Relaxed structures from a DFT study of an ordered alloy with B on 1 of 6 Al sites in AlN (P63mc); wurtzite structure, neutral Al5BN6 cell of symmetry P31m, in tension along [0001]

They can include metastable forms, forms that only their symmetry keeps from distorting, and reference structures, such as a clean host or a free molecule. Many lattices were held, and may come from another functional.

The crystal with its guest (Al5BN6), relaxed in r2SCAN with its tensile strain held at 1% and its other strains free:
{"group": "P31m", "cell": {"a": 5.227, "c": 4.876}, "sites": [["Al", "2b", "1/3", "2/3", 0.9996], ["Al", "3c", 0, 0.3223, 0.4965], ["B", "1a", 0, 0, 0.0029], ["N", "1a", 0, 0, 0.3338], ["N", "2b", "1/3", "2/3", 0.3863], ["N", "3c", 0, 0.2962, 0.888]]}

The crystal with its guest (Al5BN6), relaxed in r2SCAN with its tensile strain held at 2.5% and its other strains free:
{"group": "P31m", "cell": {"a": 5.214, "c": 4.948}, "sites": [["Al", "2b", "1/3", "2/3", 0.0019], ["Al", "3c", 0, 0.3224, 0.4976], ["B", "1a", 0, 0, 0.0015], ["N", "1a", 0, 0, 0.3329], ["N", "2b", "1/3", "2/3", 0.385], ["N", "3c", 0, 0.2964, 0.8869]]}

The crystal with its guest (Al5BN6), relaxed in r2SCAN with its tensile strain held at 5% and its other strains free:
{"group": "P31m", "cell": {"a": 5.195, "c": 5.069}, "sites": [["Al", "2b", "1/3", "2/3", 0.0053], ["Al", "3c", 0, 0.3225, 0.4991], ["B", "1a", 0, 0, 0.998], ["N", "1a", 0, 0, 0.3325], ["N", "2b", "1/3", "2/3", 0.3831], ["N", "3c", 0, 0.2968, 0.8858]]}

The crystal with its guest (Al5BN6), relaxed in r2SCAN with its tensile strain held at 7.5% and its other strains free:
{"group": "P31m", "cell": {"a": 5.18, "c": 5.189}, "sites": [["Al", "2b", "1/3", "2/3", 0.0084], ["Al", "3c", 0, 0.3226, 0.4997], ["B", "1a", 0, 0, 0.9891], ["N", "1a", 0, 0, 0.3369], ["N", "2b", "1/3", "2/3", 0.3817], ["N", "3c", 0, 0.2969, 0.8855]]}

The crystal with its guest (Al5BN6), relaxed in r2SCAN with its tensile strain held at 10% and its other strains free:
{"group": "P31m", "cell": {"a": 5.168, "c": 5.31}, "sites": [["Al", "2b", "1/3", "2/3", 0.0147], ["Al", "3c", 0, 0.3262, 0.5012], ["B", "1a", 0, 0, 0.9299], ["N", "1a", 0, 0, 0.3854], ["N", "2b", "1/3", "2/3", 0.3794], ["N", "3c", 0, 0.2975, 0.885]]}

The crystal with its guest (Al5BN6), relaxed in r2SCAN with its tensile strain held at 6.25% and its other strains free:
{"group": "P31m", "cell": {"a": 5.187, "c": 5.129}, "sites": [["Al", "2b", "1/3", "2/3", 0.0069], ["Al", "3c", 0, 0.3226, 0.4995], ["B", "1a", 0, 0, 0.9939], ["N", "1a", 0, 0, 0.3343], ["N", "2b", "1/3", "2/3", 0.3823], ["N", "3c", 0, 0.2969, 0.8856]]}

The crystal with its guest (Al5BN6), relaxed in r2SCAN with its tensile strain held at 9.38% and its other strains free:
{"group": "P31m", "cell": {"a": 5.169, "c": 5.28}, "sites": [["Al", "2b", "1/3", "2/3", 0.0127], ["Al", "3c", 0, 0.3238, 0.5004], ["B", "1a", 0, 0, 0.9583], ["N", "1a", 0, 0, 0.3605], ["N", "2b", "1/3", "2/3", 0.3805], ["N", "3c", 0, 0.2971, 0.8852]]}

The crystal with its guest (Al5BN6), relaxed in r2SCAN with its tensile strain held at 8.75% and its other strains free:
{"group": "P31m", "cell": {"a": 5.173, "c": 5.25}, "sites": [["Al", "2b", "1/3", "2/3", 0.0106], ["Al", "3c", 0, 0.323, 0.5], ["B", "1a", 0, 0, 0.9779], ["N", "1a", 0, 0, 0.3445], ["N", "2b", "1/3", "2/3", 0.3812], ["N", "3c", 0, 0.297, 0.8854]]}

The crystal with its guest (Al5BN6), relaxed in r2SCAN with its tensile strain held at 8.12% and its other strains free:
{"group": "P31m", "cell": {"a": 5.177, "c": 5.219}, "sites": [["Al", "2b", "1/3", "2/3", 0.0093], ["Al", "3c", 0, 0.3227, 0.4998], ["B", "1a", 0, 0, 0.9853], ["N", "1a", 0, 0, 0.3392], ["N", "2b", "1/3", "2/3", 0.3814], ["N", "3c", 0, 0.297, 0.8855]]}

The crystal with its guest (Al5BN6), relaxed in r2SCAN with its tensile strain held at 9.06% and its other strains free:
{"group": "P31m", "cell": {"a": 5.171, "c": 5.265}, "sites": [["Al", "2b", "1/3", "2/3", 0.0116], ["Al", "3c", 0, 0.3233, 0.5001], ["B", "1a", 0, 0, 0.9689], ["N", "1a", 0, 0, 0.3519], ["N", "2b", "1/3", "2/3", 0.3808], ["N", "3c", 0, 0.297, 0.8853]]}

The crystal with its guest (Al5BN6), relaxed in PBEsol with its tensile strain held at 1% and its other strains free:
{"group": "P31m", "cell": {"a": 5.238, "c": 4.881}, "sites": [["Al", "2b", "1/3", "2/3", 0.999], ["Al", "3c", 0, 0.3216, 0.4967], ["B", "1a", 0, 0, 0.0025], ["N", "1a", 0, 0, 0.3314], ["N", "2b", "1/3", "2/3", 0.3868], ["N", "3c", 0, 0.2939, 0.8888]]}

The crystal with its guest (Al5BN6), relaxed in PBEsol with its tensile strain held at 2.5% and its other strains free:
{"group": "P31m", "cell": {"a": 5.224, "c": 4.954}, "sites": [["Al", "2b", "1/3", "2/3", 0.0014], ["Al", "3c", 0, 0.3216, 0.498], ["B", "1a", 0, 0, 0.0016], ["N", "1a", 0, 0, 0.3301], ["N", "2b", "1/3", "2/3", 0.3854], ["N", "3c", 0, 0.2942, 0.8876]]}

The crystal with its guest (Al5BN6), relaxed in PBEsol with its tensile strain held at 5% and its other strains free:
{"group": "P31m", "cell": {"a": 5.204, "c": 5.075}, "sites": [["Al", "2b", "1/3", "2/3", 0.0049], ["Al", "3c", 0, 0.3217, 0.4996], ["B", "1a", 0, 0, 0.9991], ["N", "1a", 0, 0, 0.3287], ["N", "2b", "1/3", "2/3", 0.3833], ["N", "3c", 0, 0.2946, 0.8864]]}

The crystal with its guest (Al5BN6), relaxed in PBEsol with its tensile strain held at 7.5% and its other strains free:
{"group": "P31m", "cell": {"a": 5.187, "c": 5.195}, "sites": [["Al", "2b", "1/3", "2/3", 0.0077], ["Al", "3c", 0, 0.3218, 0.5003], ["B", "1a", 0, 0, 0.9952], ["N", "1a", 0, 0, 0.3293], ["N", "2b", "1/3", "2/3", 0.3819], ["N", "3c", 0, 0.2949, 0.8858]]}

The crystal with its guest (Al5BN6), relaxed in PBEsol with its tensile strain held at 12.5% and its other strains free:
{"group": "P31m", "cell": {"a": 5.169, "c": 5.437}, "sites": [["Al", "2b", "1/3", "2/3", 0.0166], ["Al", "3c", 0, 0.3284, 0.5027], ["B", "1a", 0, 0, 0.9141], ["N", "1a", 0, 0, 0.3982], ["N", "2b", "1/3", "2/3", 0.3771], ["N", "3c", 0, 0.2971, 0.8848]]}

The crystal with its guest (Al5BN6), relaxed in PBEsol with its tensile strain held at 8.75% and its other strains free:
{"group": "P31m", "cell": {"a": 5.181, "c": 5.256}, "sites": [["Al", "2b", "1/3", "2/3", 0.0094], ["Al", "3c", 0, 0.322, 0.5004], ["B", "1a", 0, 0, 0.9887], ["N", "1a", 0, 0, 0.3332], ["N", "2b", "1/3", "2/3", 0.3812], ["N", "3c", 0, 0.2951, 0.8859]]}

The crystal with its guest (Al5BN6), relaxed in PBEsol with its tensile strain held at 11.25% and its other strains free:
{"group": "P31m", "cell": {"a": 5.172, "c": 5.377}, "sites": [["Al", "2b", "1/3", "2/3", 0.0156], ["Al", "3c", 0, 0.3262, 0.5021], ["B", "1a", 0, 0, 0.9302], ["N", "1a", 0, 0, 0.3826], ["N", "2b", "1/3", "2/3", 0.3785], ["N", "3c", 0, 0.2965, 0.8849]]}

The crystal with its guest (Al5BN6), relaxed in PBEsol with its tensile strain held at 10.63% and its other strains free:
{"group": "P31m", "cell": {"a": 5.172, "c": 5.347}, "sites": [["Al", "2b", "1/3", "2/3", 0.0131], ["Al", "3c", 0, 0.3232, 0.501], ["B", "1a", 0, 0, 0.9635], ["N", "1a", 0, 0, 0.3527], ["N", "2b", "1/3", "2/3", 0.38], ["N", "3c", 0, 0.2957, 0.8856]]}

The crystal with its guest (Al5BN6), relaxed in PBEsol with its tensile strain held at 10% and its other strains free:
{"group": "P31m", "cell": {"a": 5.175, "c": 5.316}, "sites": [["Al", "2b", "1/3", "2/3", 0.0112], ["Al", "3c", 0, 0.3223, 0.5004], ["B", "1a", 0, 0, 0.9799], ["N", "1a", 0, 0, 0.339], ["N", "2b", "1/3", "2/3", 0.3807], ["N", "3c", 0, 0.2953, 0.886]]}

The crystal with its guest (Al5BN6), relaxed in PBEsol with its tensile strain held at 10.32% and its other strains free:
{"group": "P31m", "cell": {"a": 5.174, "c": 5.332}, "sites": [["Al", "2b", "1/3", "2/3", 0.012], ["Al", "3c", 0, 0.3227, 0.5006], ["B", "1a", 0, 0, 0.9725], ["N", "1a", 0, 0, 0.3453], ["N", "2b", "1/3", "2/3", 0.3804], ["N", "3c", 0, 0.2955, 0.8858]]}

The crystal with its guest (Al5BN6), relaxed in PBEsol with its tensile strain held at 9.61% and its other strains free:
{"group": "P31m", "cell": {"a": 5.177, "c": 5.297}, "sites": [["Al", "2b", "1/3", "2/3", 0.0105], ["Al", "3c", 0, 0.3221, 0.5004], ["B", "1a", 0, 0, 0.9843], ["N", "1a", 0, 0, 0.3358], ["N", "2b", "1/3", "2/3", 0.3809], ["N", "3c", 0, 0.2952, 0.886]]}

The crystal with its guest (Al5BN6), relaxed in RPBE with its tensile strain held at 1% and its other strains free:
{"group": "P31m", "cell": {"a": 5.292, "c": 4.939}, "sites": [["Al", "2b", "1/3", "2/3", 0.9997], ["Al", "3c", 0, 0.3219, 0.4966], ["B", "1a", 0, 0, 0.0025], ["N", "1a", 0, 0, 0.3321], ["N", "2b", "1/3", "2/3", 0.3866], ["N", "3c", 0, 0.2946, 0.8884]]}

The crystal with its guest (Al5BN6), relaxed in RPBE with its tensile strain held at 2.5% and its other strains free:
{"group": "P31m", "cell": {"a": 5.279, "c": 5.012}, "sites": [["Al", "2b", "1/3", "2/3", 0.0019], ["Al", "3c", 0, 0.322, 0.4977], ["B", "1a", 0, 0, 0.0013], ["N", "1a", 0, 0, 0.3311], ["N", "2b", "1/3", "2/3", 0.3853], ["N", "3c", 0, 0.2949, 0.8874]]}

The crystal with its guest (Al5BN6), relaxed in RPBE with its tensile strain held at 5% and its other strains free:
{"group": "P31m", "cell": {"a": 5.26, "c": 5.134}, "sites": [["Al", "2b", "1/3", "2/3", 0.0051], ["Al", "3c", 0, 0.3221, 0.499], ["B", "1a", 0, 0, 0.998], ["N", "1a", 0, 0, 0.3306], ["N", "2b", "1/3", "2/3", 0.3835], ["N", "3c", 0, 0.2953, 0.8865]]}

The crystal with its guest (Al5BN6), relaxed in RPBE with its tensile strain held at 7.5% and its other strains free:
{"group": "P31m", "cell": {"a": 5.245, "c": 5.256}, "sites": [["Al", "2b", "1/3", "2/3", 0.0081], ["Al", "3c", 0, 0.3222, 0.4994], ["B", "1a", 0, 0, 0.9899], ["N", "1a", 0, 0, 0.3343], ["N", "2b", "1/3", "2/3", 0.3821], ["N", "3c", 0, 0.2954, 0.8864]]}

The crystal with its guest (Al5BN6), relaxed in RPBE with its tensile strain held at 10% and its other strains free:
{"group": "P31m", "cell": {"a": 5.234, "c": 5.379}, "sites": [["Al", "2b", "1/3", "2/3", 0.0145], ["Al", "3c", 0, 0.3258, 0.5007], ["B", "1a", 0, 0, 0.9281], ["N", "1a", 0, 0, 0.3858], ["N", "2b", "1/3", "2/3", 0.3795], ["N", "3c", 0, 0.2961, 0.886]]}

The crystal with its guest (Al5BN6), relaxed in RPBE with its tensile strain held at 6.25% and its other strains free:
{"group": "P31m", "cell": {"a": 5.252, "c": 5.195}, "sites": [["Al", "2b", "1/3", "2/3", 0.0067], ["Al", "3c", 0, 0.3221, 0.4993], ["B", "1a", 0, 0, 0.9942], ["N", "1a", 0, 0, 0.3322], ["N", "2b", "1/3", "2/3", 0.3827], ["N", "3c", 0, 0.2953, 0.8863]]}

The crystal with its guest (Al5BN6), relaxed in RPBE with its tensile strain held at 9.38% and its other strains free:
{"group": "P31m", "cell": {"a": 5.234, "c": 5.348}, "sites": [["Al", "2b", "1/3", "2/3", 0.0131], ["Al", "3c", 0, 0.3238, 0.5002], ["B", "1a", 0, 0, 0.9501], ["N", "1a", 0, 0, 0.3663], ["N", "2b", "1/3", "2/3", 0.3806], ["N", "3c", 0, 0.2958, 0.8859]]}

The crystal with its guest (Al5BN6), relaxed in RPBE with its tensile strain held at 9.06% and its other strains free:
{"group": "P31m", "cell": {"a": 5.236, "c": 5.333}, "sites": [["Al", "2b", "1/3", "2/3", 0.0107], ["Al", "3c", 0, 0.3226, 0.4995], ["B", "1a", 0, 0, 0.9746], ["N", "1a", 0, 0, 0.3455], ["N", "2b", "1/3", "2/3", 0.3814], ["N", "3c", 0, 0.2956, 0.8864]]}

The crystal with its guest (Al5BN6), relaxed in RPBE with its tensile strain held at 8.4% and its other strains free:
{"group": "P31m", "cell": {"a": 5.24, "c": 5.3}, "sites": [["Al", "2b", "1/3", "2/3", 0.0094], ["Al", "3c", 0, 0.3223, 0.4995], ["B", "1a", 0, 0, 0.9831], ["N", "1a", 0, 0, 0.339], ["N", "2b", "1/3", "2/3", 0.3817], ["N", "3c", 0, 0.2955, 0.8864]]}

The crystal with its guest (Al5BN6), relaxed in RPBE with its tensile strain held at 8.75% and its other strains free:
{"group": "P31m", "cell": {"a": 5.238, "c": 5.318}, "sites": [["Al", "2b", "1/3", "2/3", 0.0101], ["Al", "3c", 0, 0.3225, 0.4995], ["B", "1a", 0, 0, 0.9793], ["N", "1a", 0, 0, 0.3417], ["N", "2b", "1/3", "2/3", 0.3816], ["N", "3c", 0, 0.2955, 0.8863]]}
